Relaxed point defects in LaGd5Al6O18 (P321)

Each is one defect in a periodic cell, named by the atoms that it adds and removes. Nearby atoms may have rearranged, and its site needn't be the most stable one. Unless it was free, the lattice is the bulk crystal's, which may come from another functional.

One interstitial H atom (Al18Gd15HLa3O54, net moment 20.7 μB), relaxed in r2SCAN with the lattice free:
91
Lattice="0.0371 0.0517 -12.9318 0.0005 9.1132 12.8949 7.9034 -4.6016 12.9274" pbc="T T T"
Al 0.039 0.048 -9.67
O 0.288 1.482 -8.394
Al 2.666 -1.405 -7.547
O 2.397 0.263 -6.675
Gd 0.018 0.091 -6.445
O 1.151 0.929 -4.452
O 1.505 -0.446 -2.164
Gd 2.695 1.548 -2.189
Gd 0.039 6.12 -2.193
O 4.115 -0.877 -2.06
O 1.469 3.651 -2.131
O 3.835 2.339 -0.178
O 1.194 6.896 -0.219
O 6.465 -2.202 -0.119
La 2.658 4.554 -0.05
La 5.278 -0.006 -0.004
O 1.214 2.027 -0.041
O 0.173 4.443 0.145
O 2.781 -0.146 0.188
Al 0.028 6.092 1.049
Al 2.655 1.522 1.07
O 5.011 -1.45 2.049
O 2.43 3.132 2.024
O 6.78 -3.458 2.217
Gd 2.63 -1.487 2.21
O 4.146 1.11 2.178
Gd 0.037 3.086 2.156
O 1.514 5.666 2.151
O 1.501 0.652 2.318
Al 5.288 0.013 3.23
Al 2.664 4.583 3.191
O 3.76 -0.562 4.182
Gd 2.657 1.524 4.232
O 1.143 3.96 4.156
O 6.417 -1.101 4.261
O 3.803 3.527 4.302
O 1.172 8.066 4.256
O 5.541 1.438 4.445
O 2.947 6.065 4.367
Al 7.886 -1.452 5.353
Al 5.336 3.068 5.361
O 7.656 0.201 6.167
Gd 2.871 4.79 6.289
Gd 5.315 0.051 6.419
O 4.115 -1.946 6.492
O 4.189 2.186 6.602
O 1.504 2.783 6.587
O 1.565 6.746 6.558
O 6.833 -2.324 6.67
H 1.36 3.491 7.269
Al 5.305 -3.052 7.531
Al 0.027 6.042 7.471
Al 2.695 1.483 7.569
O 6.44 0.816 8.435
O 1.181 4.798 8.393
O 3.805 5.393 8.38
O 3.798 0.342 8.538
Gd 5.315 2.982 8.609
Gd 2.669 7.532 8.59
O 5.453 -1.733 8.842
Gd 7.757 -1.636 8.806
O 2.959 2.822 8.813
O 0.29 7.4 8.756
Al 2.641 4.482 9.594
Al 0.018 9.069 9.637
Al 5.249 -0.047 9.665
O 2.403 6.136 10.509
O 5.054 1.578 10.573
O 7.634 -3.03 10.655
O 4.134 4.094 10.746
O 6.763 -0.501 10.755
O 6.776 3.603 10.797
Gd 5.267 6.086 10.782
Al 5.285 3.001 11.8
Al 2.634 7.578 11.794
Al 7.908 -1.571 11.857
O 3.848 6.544 12.82
O 6.474 1.99 12.874
La 7.94 4.532 12.873
O 5.464 4.422 13.04
Al 5.286 6.063 13.974
O 7.727 3.115 14.918
Gd 5.323 3.04 15.053
O 6.77 0.592 15.205
O 4.151 5.129 15.166
O 6.417 3.899 17.038
Gd 5.296 6.029 17.101
Gd 7.887 1.491 17.181
O 5.13 4.722 19.123
O 6.78 2.615 19.405
O 6.46 4.924 21.442
